Relaxed surfaces of Rh3O6K (Cmcm)

Miller indices refer to the conventional cell with roughly a = 9.2 Å, b = 5.3 Å, c = 12.3 Å. A slab's termination, or an adsorbate's site, needn't be the most stable one. Unless it was free, the lattice is the bulk crystal's, which may come from another functional.

A (001) slab (4 K, 24 O and 12 Rh atoms), relaxed in RPBE:
40
Lattice="5.386 0 0 -0.0162 9.3381 0 0 0 28.575" pbc="T T F"
K 1.789 6.242 8.143
O 0.891 4.679 10.039
O 3.589 6.226 10.05
O 0.882 1.557 10.069
O 3.578 3.119 10.099
O 0.889 7.776 10.064
O 3.571 9.33 10.081
Rh 5.384 0.007 11.016
Rh 2.677 1.549 11.007
Rh -0.002 3.113 11.011
Rh 2.684 4.664 11.048
Rh 5.374 6.221 11.056
Rh 2.69 7.789 11.053
O 4.483 1.564 11.978
O 1.791 3.103 12.002
O 4.48 4.656 12.007
O 1.781 6.228 12.004
O 4.489 7.787 12.01
O 1.773 9.337 12.007
K 3.587 3.104 14.279
K 0.886 7.773 14.296
O 4.482 1.559 16.571
O 1.804 3.118 16.565
O 4.474 4.668 16.568
O 1.781 6.233 16.597
O 4.476 7.772 16.573
O 1.779 9.325 16.568
Rh 2.689 1.552 17.519
Rh 0.006 3.12 17.522
Rh 5.369 9.333 17.527
Rh 2.683 4.676 17.559
Rh 5.362 6.218 17.568
Rh 2.683 7.782 17.564
O 3.592 0.01 18.536
O 0.904 1.557 18.525
O 3.59 3.107 18.511
O 0.886 4.661 18.494
O 3.567 6.226 18.506
O 0.877 7.788 18.476
K 4.49 1.573 20.432

A (001) slab with O added as an adsorbate (8 K, 49 O and 24 Rh atoms), relaxed in RPBE with the first 42 atoms held:
81
Lattice="5.3697 9.3381 0 -10.7719 0 0 0 0 28.575" pbc="T T F"
K -3.597 6.242 6.893
K 1.789 6.242 6.893
O -4.504 1.557 8.819
O 0.882 1.557 8.819
O -7.193 3.119 8.849
O -1.808 3.119 8.849
O -4.495 4.679 8.789
O 0.891 4.679 8.789
O -7.183 6.226 8.8
O -1.797 6.226 8.8
O -4.497 7.776 8.814
O 0.889 7.776 8.814
O -1.815 9.33 8.831
O 3.571 9.33 8.831
Rh -5.388 0.007 9.766
Rh -0.002 0.007 9.766
Rh -8.095 1.549 9.757
Rh -2.709 1.549 9.757
Rh -5.388 3.113 9.761
Rh -0.002 3.113 9.761
Rh -8.088 4.664 9.798
Rh -2.702 4.664 9.798
Rh -5.398 6.221 9.806
Rh -0.012 6.221 9.806
Rh -2.696 7.789 9.803
Rh 2.69 7.789 9.803
O -6.289 1.564 10.728
O -0.903 1.564 10.728
O -8.981 3.103 10.752
O -3.595 3.103 10.752
O -6.292 4.656 10.757
O -0.906 4.656 10.757
O -3.605 6.228 10.754
O 1.781 6.228 10.754
O -6.283 7.787 10.76
O -0.897 7.787 10.76
O -3.613 9.337 10.757
O 1.773 9.337 10.757
K -7.185 3.104 13.029
K -1.799 3.104 13.029
K -4.5 7.773 13.046
K 0.886 7.773 13.046
O -6.273 1.551 15.271
O -3.564 3.113 15.318
O -6.284 4.649 15.296
O -0.89 4.642 15.31
O -3.594 6.224 15.337
O 1.793 6.223 15.338
O -6.276 7.783 15.312
O -0.9 7.775 15.301
O 1.798 9.316 15.32
O -0.872 1.55 15.354
O -8.967 3.107 15.368
O -3.604 9.321 15.366
Rh -8.035 1.544 16.271
Rh -2.689 1.544 16.274
Rh -5.364 3.101 16.273
Rh 0.003 3.121 16.319
Rh -8.062 4.679 16.31
Rh -2.685 4.673 16.308
Rh -5.407 6.204 16.309
Rh -0.02 6.221 16.309
Rh -2.68 7.762 16.314
Rh 2.699 7.768 16.31
Rh -5.401 9.314 16.321
Rh 0 9.334 16.276
O -4.487 4.652 17.213
O 0.898 4.68 17.213
O -4.496 7.754 17.205
O 0.891 7.783 17.204
O -4.475 1.548 17.262
O -7.148 3.102 17.254
O -1.804 3.111 17.277
O -7.188 6.222 17.281
O -1.802 6.216 17.28
O -1.776 9.334 17.274
O 3.57 9.326 17.294
O -9.818 1.549 17.382
O -9.759 1.55 18.814
K -7.157 1.558 19.399
K -1.537 1.557 19.411

A (001) slab with O added as an adsorbate (8 K, 49 O and 24 Rh atoms), relaxed in RPBE with the first 42 atoms held:
81
Lattice="5.3697 9.3381 0 -10.7719 0 0 0 0 28.575" pbc="T T F"
K -3.597 6.242 6.893
K 1.789 6.242 6.893
O -4.504 1.557 8.819
O 0.882 1.557 8.819
O -7.193 3.119 8.849
O -1.808 3.119 8.849
O -4.495 4.679 8.789
O 0.891 4.679 8.789
O -7.183 6.226 8.8
O -1.797 6.226 8.8
O -4.497 7.776 8.814
O 0.889 7.776 8.814
O -1.815 9.33 8.831
O 3.571 9.33 8.831
Rh -5.388 0.007 9.766
Rh -0.002 0.007 9.766
Rh -8.095 1.549 9.757
Rh -2.709 1.549 9.757
Rh -5.388 3.113 9.761
Rh -0.002 3.113 9.761
Rh -8.088 4.664 9.798
Rh -2.702 4.664 9.798
Rh -5.398 6.221 9.806
Rh -0.012 6.221 9.806
Rh -2.696 7.789 9.803
Rh 2.69 7.789 9.803
O -6.289 1.564 10.728
O -0.903 1.564 10.728
O -8.981 3.103 10.752
O -3.595 3.103 10.752
O -6.292 4.656 10.757
O -0.906 4.656 10.757
O -3.605 6.228 10.754
O 1.781 6.228 10.754
O -6.283 7.787 10.76
O -0.897 7.787 10.76
O -3.613 9.337 10.757
O 1.773 9.337 10.757
K -7.185 3.104 13.029
K -1.799 3.104 13.029
K -4.5 7.773 13.046
K 0.886 7.773 13.046
O -8.955 0.027 15.296
O -3.57 0.017 15.32
O -6.258 1.591 15.301
O -0.88 1.591 15.279
O -3.552 3.156 15.289
O -6.296 4.708 15.316
O -3.583 6.277 15.329
O -6.282 7.803 15.327
O -0.872 7.783 15.336
O -8.944 3.172 15.35
O -0.873 4.72 15.362
O 1.805 6.272 15.404
Rh -10.753 0.029 16.273
Rh -5.365 0.032 16.283
Rh -8.05 1.582 16.262
Rh -2.669 1.584 16.264
Rh 0.015 3.135 16.264
Rh -5.346 3.155 16.26
Rh -8.052 4.717 16.346
Rh -2.692 4.718 16.302
Rh -5.382 6.253 16.317
Rh -2.687 7.827 16.308
Rh 2.714 7.839 16.348
Rh 0.006 6.267 16.371
O -9.848 1.578 17.239
O -7.133 3.136 17.244
O -1.786 3.138 17.232
O -4.478 4.695 17.246
O -1.809 6.277 17.241
O -4.485 7.825 17.221
O -7.158 0.049 17.287
O -1.752 0.075 17.29
O -4.46 1.597 17.252
O -7.158 6.269 17.263
O 0.898 7.849 17.256
O 0.894 4.625 17.443
O 0.855 4.463 18.819
K -6.252 1.633 19.213
K -0.61 2.134 19.324

A (001) slab with O2H added as an adsorbate (1 H, 8 K, 50 O and 24 Rh atoms), relaxed in RPBE with the first 42 atoms held:
83
Lattice="5.3697 9.3381 0 -10.7719 0 0 0 0 28.575" pbc="T T F"
K -3.597 6.242 6.893
K 1.789 6.242 6.893
O -4.504 1.557 8.819
O 0.882 1.557 8.819
O -7.193 3.119 8.849
O -1.808 3.119 8.849
O -4.495 4.679 8.789
O 0.891 4.679 8.789
O -7.183 6.226 8.8
O -1.797 6.226 8.8
O -4.497 7.776 8.814
O 0.889 7.776 8.814
O -1.815 9.33 8.831
O 3.571 9.33 8.831
Rh -5.388 0.007 9.766
Rh -0.002 0.007 9.766
Rh -8.095 1.549 9.757
Rh -2.709 1.549 9.757
Rh -5.388 3.113 9.761
Rh -0.002 3.113 9.761
Rh -8.088 4.664 9.798
Rh -2.702 4.664 9.798
Rh -5.398 6.221 9.806
Rh -0.012 6.221 9.806
Rh -2.696 7.789 9.803
Rh 2.69 7.789 9.803
O -6.289 1.564 10.728
O -0.903 1.564 10.728
O -8.981 3.103 10.752
O -3.595 3.103 10.752
O -6.292 4.656 10.757
O -0.906 4.656 10.757
O -3.605 6.228 10.754
O 1.781 6.228 10.754
O -6.283 7.787 10.76
O -0.897 7.787 10.76
O -3.613 9.337 10.757
O 1.773 9.337 10.757
K -7.185 3.104 13.029
K -1.799 3.104 13.029
K -4.5 7.773 13.046
K 0.886 7.773 13.046
O -6.265 1.547 15.294
O -0.902 1.557 15.33
O -8.964 3.111 15.298
O -3.565 3.111 15.321
O -6.283 4.655 15.326
O -0.9 4.668 15.315
O -3.587 6.226 15.346
O 1.793 6.236 15.34
O -6.291 7.76 15.301
O -0.888 7.763 15.349
O -3.601 9.312 15.293
O 1.787 9.326 15.338
Rh -8.067 1.539 16.245
Rh -5.377 0.001 16.302
Rh -2.689 1.55 16.297
Rh -5.365 3.099 16.281
Rh 0.014 3.119 16.272
Rh -8.086 4.668 16.293
Rh -2.686 4.668 16.319
Rh -5.396 6.213 16.31
Rh -0.001 6.206 16.329
Rh -2.694 7.785 16.313
Rh 2.701 7.78 16.318
Rh -5.398 9.319 16.269
O -9.861 1.544 17.202
O -7.176 3.098 17.216
O -4.49 4.656 17.223
O -7.19 6.21 17.239
O -1.802 6.229 17.24
O -4.499 7.782 17.226
O 0.894 7.782 17.216
O -7.174 0.015 17.279
O -1.772 0.01 17.283
O -4.484 1.554 17.286
O -1.773 3.097 17.26
O 0.909 4.645 17.288
K -0.725 1.565 19.455
K -6.815 1.687 19.48
H 1.217 4.08 19.472
O 0.878 3.695 20.314
O -9.151 2.484 20.484

A (001) slab (8 K, 48 O and 24 Rh atoms), relaxed in RPBE with the first 42 atoms held:
80
Lattice="5.3697 9.3381 0 -10.7719 0 0 0 0 28.575" pbc="T T F"
K -3.597 6.242 6.893
K 1.789 6.242 6.893
O -4.504 1.557 8.819
O 0.882 1.557 8.819
O -7.193 3.119 8.849
O -1.808 3.119 8.849
O -4.495 4.679 8.789
O 0.891 4.679 8.789
O -7.183 6.226 8.8
O -1.797 6.226 8.8
O -4.497 7.776 8.814
O 0.889 7.776 8.814
O -1.815 9.33 8.831
O 3.571 9.33 8.831
Rh -5.388 0.007 9.766
Rh -0.002 0.007 9.766
Rh -8.095 1.549 9.757
Rh -2.709 1.549 9.757
Rh -5.388 3.113 9.761
Rh -0.002 3.113 9.761
Rh -8.088 4.664 9.798
Rh -2.702 4.664 9.798
Rh -5.398 6.221 9.806
Rh -0.012 6.221 9.806
Rh -2.696 7.789 9.803
Rh 2.69 7.789 9.803
O -6.289 1.564 10.728
O -0.903 1.564 10.728
O -8.981 3.103 10.752
O -3.595 3.103 10.752
O -6.292 4.656 10.757
O -0.906 4.656 10.757
O -3.605 6.228 10.754
O 1.781 6.228 10.754
O -6.283 7.787 10.76
O -0.897 7.787 10.76
O -3.613 9.337 10.757
O 1.773 9.337 10.757
K -7.185 3.104 13.029
K -1.799 3.104 13.029
K -4.5 7.773 13.046
K 0.886 7.773 13.046
O -6.301 1.564 15.314
O -0.916 1.564 15.312
O -3.594 3.124 15.315
O 1.792 3.124 15.314
O -6.311 4.672 15.31
O -0.925 4.672 15.312
O -3.617 6.239 15.346
O 1.769 6.239 15.346
O -0.923 7.778 15.314
O 4.463 7.779 15.316
O -3.619 9.332 15.317
O 1.767 9.332 15.317
Rh -5.399 0 16.273
Rh -0.013 0.001 16.272
Rh -8.094 1.558 16.266
Rh -2.708 1.558 16.266
Rh -5.394 3.125 16.268
Rh -0.008 3.124 16.268
Rh -2.713 4.683 16.306
Rh 2.673 4.683 16.305
Rh -5.426 6.224 16.314
Rh -0.04 6.224 16.314
Rh -2.713 7.787 16.31
Rh 2.673 7.787 16.31
O -4.512 4.667 17.235
O 0.874 4.667 17.233
O -4.521 7.794 17.217
O 0.865 7.794 17.219
O -7.191 0.016 17.284
O -1.804 0.016 17.284
O -4.494 1.563 17.27
O 0.893 1.562 17.271
O -7.194 3.113 17.261
O -1.807 3.112 17.261
O -1.831 6.232 17.261
O 3.555 6.233 17.26
K -6.29 1.577 19.179
K -0.902 1.577 19.18
